Relaxed point defects in Cd4TeSe3 (P-43m)

Each is one defect in a periodic cell, named by the atoms that it adds and removes. Nearby atoms may have rearranged, and its site needn't be the most stable one. Unless it was free, the lattice is the bulk crystal's, which may come from another functional.

One interstitial Cu atom (Cd24CuSe18Te6), relaxed in r2SCAN+rVV10 with the lattice free:
49
Lattice="-6.2336 -6.2335 -0.0205 -6.2227 6.2227 0 18.6535 -0.0146 -18.6516" pbc="T T T"
Te 12.314 -0.136 -18.618
Cd 7.88 1.654 -17.262
Cd 10.636 -1.813 -17.078
Cd 13.969 1.52 -17.098
Cd 10.842 4.616 -17.069
Se 15.527 -0.027 -15.581
Se 12.422 3.078 -15.581
Se 9.271 0.012 -15.549
Se 6.238 3.044 -15.549
Cu 7.206 0.98 -14.634
Cd 7.806 -1.757 -14.056
Cd 4.469 1.58 -14.056
Cd 10.818 1.615 -14.057
Cd 7.841 4.592 -14.057
Te 12.436 -0.013 -12.467
Te 6.194 -0.032 -12.423
Se 3.103 3.099 -12.399
Se 9.311 3.084 -12.428
Cd 4.527 -1.7 -10.784
Cd 1.57 1.567 -10.84
Cd 7.822 1.596 -10.797
Cd 4.627 4.623 -10.811
Se -0.018 -3.129 -9.344
Se -3.125 -0.021 -9.344
Se 3.094 -0.01 -9.34
Se -0.007 3.09 -9.34
Cd 1.592 -1.624 -7.841
Cd -1.621 1.588 -7.841
Cd 4.599 1.597 -7.839
Cd 1.601 4.595 -7.839
Se 3.1 -3.126 -6.254
Te -0.027 -0.031 -6.229
Te 6.208 -0.018 -6.244
Se 3.087 3.084 -6.244
Cd -4.63 1.589 -4.669
Cd -1.656 -1.66 -4.646
Cd 1.592 1.588 -4.63
Cd -1.628 4.591 -4.636
Se -0.031 -3.158 -3.171
Se -3.155 -0.034 -3.171
Se 3.098 -0.021 -3.141
Se -0.017 3.094 -3.141
Cd -4.678 -1.602 -1.659
Cd -7.821 1.541 -1.659
Cd -1.638 1.565 -1.692
Cd -4.654 4.581 -1.692
Se -3.048 -3.052 -0.113
Te 0.011 0.007 -0.057
Se -3.211 3.008 -0.099

One interstitial Li atom (Cd32LiSe24Te8), relaxed in r2SCAN+rVV10 with the lattice free:
65
Lattice="12.4454 0.0019 0.0019 0.0019 12.4454 -0.0019 12.4491 12.4454 12.4454" pbc="T T T"
Se 3.129 3.067 0.048
Cd 10.807 4.618 1.602
Cd 4.578 4.735 1.623
Cd 7.826 7.83 1.607
Cd 14.025 7.836 1.602
Cd 4.61 10.748 1.591
Cd 10.812 10.817 1.607
Li 4.629 14.013 1.572
Cd 7.895 14.033 1.591
Cd 13.908 14.065 1.623
Se 9.31 6.215 3.104
Se 15.509 6.251 3.14
Se 6.215 9.317 3.116
Se 12.428 9.333 3.104
Se 9.326 12.427 3.116
Se 3.131 12.487 3.071
Se 6.156 15.512 3.071
Se 12.393 15.579 3.138
Cd 10.816 7.827 4.604
Cd 17.046 7.836 4.624
Cd 7.827 10.815 4.609
Cd 14.048 10.808 4.6
Cd 10.809 14.042 4.622
Cd 7.836 17.04 4.598
Cd 14.026 17.064 4.623
Cd 17.025 14.065 4.741
Se 9.32 9.322 6.217
Se 15.545 9.333 6.22
Te 12.447 12.436 6.201
Te 18.668 12.422 6.238
Se 9.312 15.543 6.218
Te 6.209 18.641 6.199
Te 12.418 18.672 6.231
Se 15.511 15.579 6.255
Cd 10.837 10.815 7.811
Cd 17.042 10.817 7.836
Cd 14.027 14.042 7.84
Cd 20.273 14.048 7.836
Cd 10.818 17.044 7.831
Cd 17.048 17.063 7.84
Cd 7.83 20.251 7.81
Cd 14.046 20.272 7.831
Se 9.335 12.434 9.314
Se 15.533 12.427 9.323
Se 12.43 15.543 9.337
Se 18.663 15.557 9.323
Se 15.547 18.66 9.337
Se 21.768 18.659 9.328
Se 12.433 21.768 9.326
Se 18.656 21.755 9.314
Cd 17.057 14.033 10.754
Cd 23.26 14.048 10.823
Cd 14.05 17.04 10.812
Cd 20.275 17.05 10.821
Cd 10.839 20.251 10.819
Cd 17.044 20.276 10.821
Cd 20.332 23.205 10.763
Cd 14.041 23.261 10.819
Se 21.773 15.557 12.433
Te 12.449 18.641 12.44
Te 18.669 18.677 12.426
Se 15.534 21.763 12.431
Se 21.782 21.755 12.44
Te 18.685 24.853 12.411
Te 24.86 24.868 12.426

One interstitial N atom (Cd32NSe24Te8, net moment 1 μB), relaxed in r2SCAN+rVV10 with the lattice free:
65
Lattice="0.0292 12.3706 -0.0133 0.0292 -0.0133 12.3706 12.6205 12.3869 12.3869" pbc="T T T"
Te 0.046 0.123 0.129
Cd 1.642 7.749 1.596
Cd 1.721 1.718 1.723
Se 0.041 9.246 3.081
N 1.014 3.178 3.183
Cd 2.051 4.566 4.572
Cd 1.681 10.744 4.552
Te 0.2 6.097 6.103
Te 6.316 6.209 6.215
Se 3.169 9.286 6.201
Se 3.345 15.382 6.257
Cd 1.642 1.59 7.755
Cd 1.637 7.78 7.786
Cd 4.701 10.754 7.798
Cd 4.75 16.979 7.827
Cd 7.944 13.944 7.852
Se 0.041 3.075 9.252
Se 3.169 6.195 9.292
Se 0.068 9.298 9.304
Se 6.348 9.266 9.272
Se 3.157 12.349 9.258
Se 6.325 15.446 9.294
Cd 7.991 16.987 10.649
Cd 1.681 4.547 10.75
Cd 7.998 10.744 10.75
Cd 4.691 13.931 10.739
Cd 4.701 7.792 10.759
Cd 1.648 10.825 10.83
Se 9.375 15.373 12.238
Te 6.315 12.314 12.319
Se 3.25 15.465 12.339
Te 6.418 18.582 12.301
Se 9.552 21.634 12.332
Se 3.157 9.252 12.355
Te 12.628 18.495 12.411
Cd 10.724 16.987 13.764
Cd 7.944 7.846 13.95
Cd 4.691 10.733 13.936
Cd 7.91 13.927 13.933
Cd 4.815 16.951 13.882
Cd 11.077 23.107 13.927
Se 3.345 6.251 15.388
Se 9.375 12.232 15.379
Se 6.325 9.288 15.452
Se 3.25 12.333 15.471
Se 6.36 15.444 15.45
Se 9.422 18.597 15.45
Se 11.881 15.915 15.921
Cd 11.104 20.033 16.933
Cd 4.75 7.822 16.985
Cd 7.991 10.643 16.993
Cd 10.724 13.758 16.992
Cd 4.815 13.877 16.957
Cd 7.96 16.949 16.955
Te 12.628 12.405 18.501
Se 9.606 21.573 18.536
Te 6.418 12.295 18.588
Se 9.422 15.445 18.602
Cd 11.104 16.927 20.039
Cd 8.05 20.144 20.149
Cd 11.098 23.115 20.109
Se 9.552 12.326 21.639
Se 9.606 18.53 21.578
Cd 11.077 13.921 23.113
Cd 11.098 20.103 23.121

One interstitial Fe atom (Cd32FeSe24Te8, net moment 2.5 μB), relaxed in r2SCAN+rVV10 with the lattice free:
65
Lattice="12.4459 0.0334 0.0334 0.0334 12.4459 0.0334 12.5126 12.5126 12.5126" pbc="T T T"
Te 6.207 6.213 0.052
Cd 4.53 4.537 1.518
Cd 7.822 1.607 1.604
Cd 14.033 1.627 1.624
Cd 10.793 4.637 1.619
Cd 7.83 7.837 1.644
Cd 14.046 7.861 1.637
Cd 4.63 10.799 1.619
Cd 10.839 10.845 1.648
Se 12.373 3.095 3.092
Se 9.381 6.29 3.143
Se 6.283 9.387 3.143
Se 15.534 12.412 3.125
Se 6.307 3.207 3.204
Se 15.646 6.346 3.237
Se 12.462 9.358 3.153
Se 9.351 12.468 3.153
Fe 16.675 4.269 4.266
Cd 13.96 4.57 4.567
Cd 17.01 14 4.6
Cd 7.962 4.686 4.683
Cd 10.867 7.877 4.672
Cd 17.125 8.001 4.716
Cd 14.062 10.832 4.667
Cd 7.871 10.873 4.672
Cd 10.826 14.068 4.667
Te 12.495 6.247 6.244
Te 18.694 6.288 6.285
Se 9.375 9.381 6.277
Se 15.585 9.421 6.32
Te 12.487 12.493 6.262
Te 18.686 12.534 6.277
Se 9.414 15.592 6.32
Se 15.68 15.686 6.377
Cd 14.086 7.87 7.867
Cd 20.319 7.913 7.91
Cd 10.878 10.884 7.888
Cd 17.115 10.907 7.908
Cd 14.08 14.086 7.892
Cd 20.31 14.126 7.901
Cd 10.9 17.121 7.908
Cd 17.158 17.165 8.032
Se 12.487 9.376 9.373
Se 18.719 9.415 9.412
Se 15.595 12.502 9.388
Se 21.815 12.526 9.406
Se 12.496 15.602 9.388
Se 21.854 18.759 9.445
Se 18.762 15.625 9.451
Se 15.619 18.769 9.451
Cd 14.09 10.879 10.876
Cd 20.331 10.917 10.915
Cd 17.11 14.101 10.863
Cd 23.318 14.13 10.909
Cd 14.095 17.116 10.863
Cd 20.35 17.155 10.937
Cd 17.148 20.356 10.937
Cd 23.357 20.371 10.948
Se 15.568 15.574 12.443
Te 18.704 12.527 12.524
Te 24.929 12.523 12.52
Se 21.83 15.635 12.532
Se 15.629 21.837 12.532
Te 24.966 18.744 12.557
Se 21.849 21.855 12.557

One interstitial P atom (Cd32PSe24Te8, net moment 1 μB), relaxed in r2SCAN+rVV10 with the lattice free:
65
Lattice="0.014 12.4215 0.0219 0.0107 0.0219 12.4145 12.6006 12.4575 12.4471" pbc="T T T"
Te 0.064 6.143 0.068
P 1.057 3.183 3.115
Se 0.071 9.302 3.12
Cd 1.7 10.825 4.584
Cd 2.124 4.771 4.75
Te 0.139 6.173 6.161
Se 3.179 9.352 6.242
Te 0.079 12.485 6.163
Se 3.408 15.509 6.371
Cd 1.653 7.82 7.809
Cd 4.72 10.818 7.838
Cd 1.704 14.075 7.812
Cd 7.891 13.991 7.932
Cd 4.797 17.105 7.951
Se 0.069 3.129 9.292
Se 3.175 6.252 9.342
Se 0.072 9.327 9.32
Se 6.368 9.336 9.322
Se 3.19 12.426 9.306
Se 6.361 15.549 9.39
Cd 1.698 4.592 10.819
Cd 4.719 7.851 10.803
Cd 1.695 10.82 10.806
Cd 8.024 10.815 10.802
Cd 4.739 13.999 10.786
Cd 8.01 17.095 10.755
Se 9.413 15.485 12.327
Se 3.188 9.319 12.411
Te 0.04 12.414 12.401
Te 6.367 12.404 12.39
Se 3.302 15.539 12.373
Te 6.39 18.669 12.392
Se 9.548 21.737 12.416
Cd 10.646 17.216 13.841
Cd 1.812 13.906 13.885
Cd 7.887 7.95 13.974
Cd 4.73 10.807 13.984
Cd 7.933 14.041 14.024
Cd 4.773 17.056 14.006
Cd 1.705 7.821 14.059
Cd 11.046 23.207 14.05
Se 3.418 6.391 15.489
Se 6.359 9.412 15.53
Se 9.411 12.34 15.466
Se 3.29 12.392 15.525
Se 6.369 15.561 15.544
Se 9.341 18.8 15.55
Se 11.547 16.053 16.045
Cd 4.768 14.025 17.035
Cd 11.057 20.203 17.021
Cd 4.804 7.969 17.089
Cd 8.008 10.772 17.079
Cd 7.949 17.084 17.068
Cd 10.654 13.843 17.198
Te 6.384 12.41 18.649
Te 6.381 18.72 18.704
Se 9.597 21.746 18.663
Se 9.347 15.563 18.775
Cd 11.057 17.04 20.179
Cd 11.105 23.286 20.231
Cd 8.054 20.301 20.283
Se 9.543 12.433 21.718
Se 9.598 18.679 21.724
Cd 11.043 14.069 23.186
Cd 11.108 20.243 23.268

One interstitial F atom (Cd32FSe24Te8), relaxed in r2SCAN+rVV10 with the lattice free:
65
Lattice="12.4102 0 0 0 12.4102 0 12.4102 12.4102 12.4102" pbc="T T T"
Te 0.001 6.194 0
Te 6.2 12.404 0
Te 6.135 6.129 0.065
Te 0.066 12.469 0.065
Cd 10.756 4.603 1.591
Cd 1.592 7.848 1.591
Cd 7.788 7.782 1.572
Cd 4.609 10.75 1.591
Cd 10.823 10.816 1.572
Cd 7.855 13.995 1.591
Cd 4.47 4.463 1.73
Cd 1.731 14.134 1.73
Se 9.306 6.231 3.1
Se 3.101 6.318 3.1
Se 6.238 9.299 3.1
Se 12.374 9.299 3.1
Se 3.101 12.28 3.1
Se 9.306 12.367 3.1
F 3.101 15.504 3.1
Se 6.324 15.504 3.1
Se 12.287 15.504 3.1
Cd 4.47 14.134 4.469
Cd 14.141 16.874 4.469
Cd 4.609 7.848 4.609
Cd 10.823 7.782 4.627
Cd 14.002 10.75 4.609
Cd 7.788 10.816 4.627
Cd 10.756 13.995 4.609
Cd 7.855 17.013 4.609
Te 6.135 12.469 6.134
Te 12.476 18.539 6.134
Se 9.306 9.299 6.206
Se 15.511 9.299 6.237
Te 12.411 12.404 6.2
Se 9.306 15.504 6.237
Te 6.2 18.604 6.2
Se 15.511 15.504 6.324
Cd 10.805 10.798 7.806
Cd 17.038 10.816 7.788
Cd 7.788 13.976 7.788
Cd 10.823 17.032 7.788
Cd 7.807 20.21 7.806
Cd 13.983 20.192 7.788
Cd 14.002 13.995 7.854
Cd 17.02 17.013 7.854
Se 9.306 12.398 9.305
Se 15.511 12.367 9.305
Se 12.374 15.504 9.305
Se 18.648 15.504 9.305
Se 9.306 18.611 9.305
Se 15.511 18.641 9.305
Se 12.404 21.709 9.305
Se 18.617 21.709 9.305
Cd 10.823 13.976 10.822
Cd 17.02 13.995 10.755
Cd 14.002 17.013 10.755
Cd 20.199 17.032 10.822
Cd 10.805 20.21 10.804
Cd 17.038 20.192 10.822
Cd 13.983 23.226 10.822
Cd 20.217 23.208 10.804
Se 15.511 15.504 12.286
Se 21.716 15.504 12.373
Se 15.511 21.709 12.373
Se 21.716 21.709 12.403

One interstitial C atom (CCd32Se24Te8, net moment 2 μB), relaxed in r2SCAN+rVV10 with the lattice free:
65
Lattice="12.3848 0.0286 0.0002 0.0286 12.3848 -0.0002 12.4138 12.413 12.5655" pbc="T T T"
Se 9.294 3.114 0.016
Se 3.115 9.292 0.016
Cd 1.56 1.558 1.522
Cd 4.643 4.64 1.522
Cd 10.762 4.654 1.591
Cd 7.829 7.826 1.613
Cd 13.96 7.852 1.591
Cd 4.657 10.759 1.591
Cd 10.788 10.785 1.613
Cd 7.855 13.957 1.591
Se 6.253 3.141 3.016
Se 12.335 3.086 3.016
Se 3.143 6.25 3.016
Se 3.088 12.332 3.016
Se 9.3 6.229 3.146
Se 6.232 9.297 3.146
Se 12.385 9.314 3.146
Se 9.317 12.382 3.146
Cd 14.082 4.531 4.393
Cd 4.534 14.08 4.392
Cd 7.808 4.578 4.61
Cd 4.58 7.805 4.609
Cd 14.036 10.806 4.61
Cd 10.809 14.034 4.609
Cd 10.842 7.772 4.68
Cd 7.774 10.84 4.68
C 15.515 15.512 5.359
Te 6.187 6.184 6.23
Se 9.308 9.306 6.234
Te 12.429 12.427 6.23
Te 18.487 12.541 6.17
Te 12.543 18.484 6.17
Se 15.501 9.32 6.252
Se 9.323 15.498 6.251
Se 15.515 15.512 7.178
Cd 7.808 7.805 7.83
Cd 14.002 7.78 7.827
Cd 10.809 10.806 7.83
Cd 17.001 10.859 7.827
Cd 7.783 13.998 7.827
Cd 10.863 16.997 7.827
Cd 13.77 13.768 8.23
Cd 17.26 17.257 8.23
Se 12.395 9.287 9.336
Se 18.606 9.353 9.337
Se 9.29 12.392 9.337
Se 9.356 18.603 9.336
Se 15.532 12.306 9.518
Se 12.309 15.529 9.519
Se 18.721 15.495 9.518
Se 15.498 18.718 9.519
Cd 20.218 10.809 10.871
Cd 17.015 14.012 10.945
Cd 23.088 13.998 10.939
Cd 14.015 17.012 10.945
Cd 20.327 17.054 10.938
Cd 10.812 20.215 10.87
Cd 17.057 20.324 10.939
Cd 14.002 23.085 10.938
Te 12.359 12.356 12.494
Se 15.515 15.512 12.54
Te 18.671 18.668 12.494
Te 24.779 18.662 12.533
Se 21.722 21.719 12.525
Te 18.665 24.776 12.533

One interstitial H atom (Cd32HSe24Te8), relaxed in r2SCAN+rVV10 with the lattice free:
65
Lattice="-0.0302 12.437 -0.0235 -0.0302 -0.0235 12.437 12.4343 12.3833 12.3833" pbc="T T T"
H 0.427 2.394 2.395
Se -0.029 9.287 3.078
Cd 4.596 7.814 4.592
Cd 1.568 10.769 4.583
Cd 1.723 4.678 4.68
Te 6.2 6.192 6.194
Se 3.075 9.293 6.192
Te -0.046 12.405 6.17
Te 6.199 12.375 6.189
Se 3.089 15.493 6.181
Cd 4.596 4.59 7.815
Cd 1.568 7.807 7.809
Cd 7.826 7.799 7.801
Cd 4.572 10.786 7.812
Cd 1.569 14.006 7.793
Cd 7.804 13.982 7.805
Se -0.029 3.076 9.289
Se 3.075 6.19 9.295
Se 6.198 9.29 9.291
Se 3.059 12.4 9.297
Se 6.197 15.521 9.252
Cd 4.619 14.013 10.728
Cd 1.568 4.581 10.771
Cd 4.572 7.81 10.788
Cd 1.554 10.798 10.799
Cd 7.824 10.78 10.781
Cd 7.796 17.02 10.753
Se 3.138 15.566 12.322
Te -0.046 6.168 12.407
Te 6.199 6.187 12.376
Se 3.059 9.295 12.401
Te 6.167 12.372 12.374
Te 12.389 12.372 12.373
Se 9.269 15.48 12.357
Se 9.301 21.722 12.365
Cd 1.973 13.692 13.693
Cd 10.644 17.109 13.9
Cd 1.569 7.791 14.008
Cd 7.804 7.804 13.983
Cd 4.619 10.726 14.015
Cd 7.779 13.981 13.982
Cd 4.615 17.024 14.016
Cd 10.789 23.185 14.013
Se 3.089 6.179 15.494
Se 6.197 9.25 15.523
Se 9.269 12.355 15.481
Se 6.188 15.49 15.492
Se 9.234 18.64 15.505
Se 3.138 12.32 15.567
Se 12.141 15.714 15.715
Cd 7.796 10.752 17.021
Cd 4.615 14.014 17.025
Cd 7.763 17.005 17.007
Cd 10.78 20.222 16.989
Cd 10.644 13.898 17.11
Se 9.234 15.504 18.641
Te 12.383 18.577 18.579
Se 9.276 21.702 18.6
Cd 10.78 16.987 20.224
Cd 10.781 23.199 20.204
Se 9.301 12.363 21.724
Se 9.276 18.598 21.703
Se 12.387 21.687 21.688
Cd 10.789 14.011 23.186
Cd 10.781 20.203 23.201

One interstitial B atom (BCd32Se24Te8, net moment 1 μB), relaxed in r2SCAN+rVV10 with the lattice free:
65
Lattice="-12.4001 0.0032 -0.0121 0.0121 0.0032 12.4001 12.4092 12.547 12.4153" pbc="T T T"
Cd -10.811 1.521 1.52
Se -0.042 2.998 3.035
Se -3.116 0.041 3.087
Se -6.158 3.039 3.089
Cd 1.727 4.349 4.474
Cd -4.584 4.6 4.541
Cd -7.731 1.521 4.6
Cd -1.624 1.597 4.626
Te 0.113 6.119 6.089
Se -9.234 3.001 6.232
Se -3.094 3.146 6.202
Cd 1.614 7.808 7.72
Cd -4.561 1.607 7.792
Cd 1.575 1.597 7.825
Cd -7.813 4.616 7.784
Cd -1.569 4.679 7.77
Cd -4.576 7.824 7.769
Se 0.016 9.32 9.248
Se -9.285 0.044 9.305
Se -6.159 3.141 9.264
Se 0 3.146 9.295
Se -3.094 6.238 9.295
Se 3.113 6.24 9.281
Se 6.235 9.33 9.304
Cd -7.73 1.619 10.764
Cd -1.591 1.607 10.762
Cd 1.66 4.6 10.785
Cd -4.613 4.658 10.814
Cd -1.568 7.824 10.778
Cd 4.646 7.799 10.798
Cd 7.839 10.854 10.774
Se -9.288 3.043 12.347
Se 3.179 9.487 12.267
Te -0.019 12.467 12.331
Se -3.063 3.141 12.361
Te 0.058 6.233 12.412
Se -3.091 9.333 12.366
Te -6.279 6.156 12.48
Cd 1.364 8.295 13.705
Cd -4.562 1.619 13.931
Cd -1.582 4.616 14.014
Cd -4.584 7.802 13.955
Cd 4.621 10.933 13.993
Cd 10.674 10.968 13.961
Cd -7.921 4.495 14.123
Se 6.346 9.487 15.435
B 3.111 5.614 15.503
Se -3.067 6.244 15.489
Se -0.124 9.54 15.496
Se 3.119 12.515 15.495
Se 2.735 7.396 15.879
Cd -1.507 7.811 16.988
Cd 1.611 10.925 17.002
Cd 7.942 10.906 17.018
Cd 4.909 8.295 17.249
Te -6.199 6.236 18.544
Se -3.035 9.323 18.585
Te -0.007 12.523 18.621
Te 6.283 12.467 18.632
Se 3.117 9.54 18.737
Cd -1.594 10.864 20.207
Cd 4.664 10.972 20.34
Se 9.329 12.509 21.697
Cd 1.608 10.909 23.072
Te 6.264 12.513 24.762

One interstitial O atom (Cd32OSe24Te8), relaxed in r2SCAN+rVV10 with the lattice free:
65
Lattice="0.0204 12.3774 -0.0274 0.0204 -0.0274 12.3774 12.585 12.3705 12.3705" pbc="T T T"
Te 0.027 0.151 0.136
O 1.144 3.135 3.119
Se 0.029 9.264 3.066
Cd 1.669 10.744 4.548
Cd 1.996 4.603 4.587
Te 0.017 -0.004 6.14
Te 0.167 6.129 6.113
Te 6.296 6.207 6.191
Se 3.163 9.284 6.186
Se 3.287 15.397 6.216
Cd 1.635 1.583 7.768
Cd 1.626 7.805 7.789
Cd 4.68 10.764 7.787
Cd 7.938 13.963 7.815
Cd 4.718 16.981 7.782
Se 0.029 3.082 9.248
Se 3.163 6.202 9.268
Se 0.053 9.318 9.302
Se 6.326 9.275 9.259
Se 3.145 12.36 9.257
Se 6.307 15.464 9.254
Cd 7.955 17 10.642
Cd 1.669 4.564 10.728
Cd 4.68 7.803 10.748
Cd 7.969 10.757 10.741
Cd 4.696 13.947 10.714
Cd 1.622 10.849 10.834
Se 9.356 15.415 12.24
Se 3.145 9.273 12.344
Te 6.301 12.333 12.317
Se 3.245 15.493 12.297
Te 6.377 18.598 12.285
Se 9.511 21.652 12.312
Te 0.037 6.128 12.357
Cd 10.791 16.978 13.769
Cd 1.655 7.756 13.945
Cd 7.938 7.831 13.947
Cd 4.696 10.73 13.931
Cd 7.911 13.94 13.924
Cd 4.79 16.963 13.878
Cd 11.02 23.127 13.924
Cd 1.862 14.019 14.003
Se 3.287 6.232 15.381
Se 6.307 9.27 15.448
Se 9.356 12.256 15.399
Se 6.331 15.447 15.431
Se 9.405 18.577 15.418
Se 3.245 12.313 15.477
Se 11.97 15.841 15.826
Cd 4.79 13.894 16.947
Cd 7.939 16.949 16.933
Cd 11.047 20.043 16.903
Cd 4.718 7.798 16.965
Cd 7.955 10.657 16.985
Cd 10.791 13.785 16.962
Se 9.55 21.576 18.512
Te 6.377 12.301 18.582
Se 9.405 15.434 18.561
Cd 11.047 16.919 20.027
Cd 7.999 20.14 20.124
Cd 11.035 23.11 20.096
Se 9.511 12.328 21.636
Se 9.55 18.528 21.56
Cd 11.02 13.939 23.112
Cd 11.035 20.112 23.094
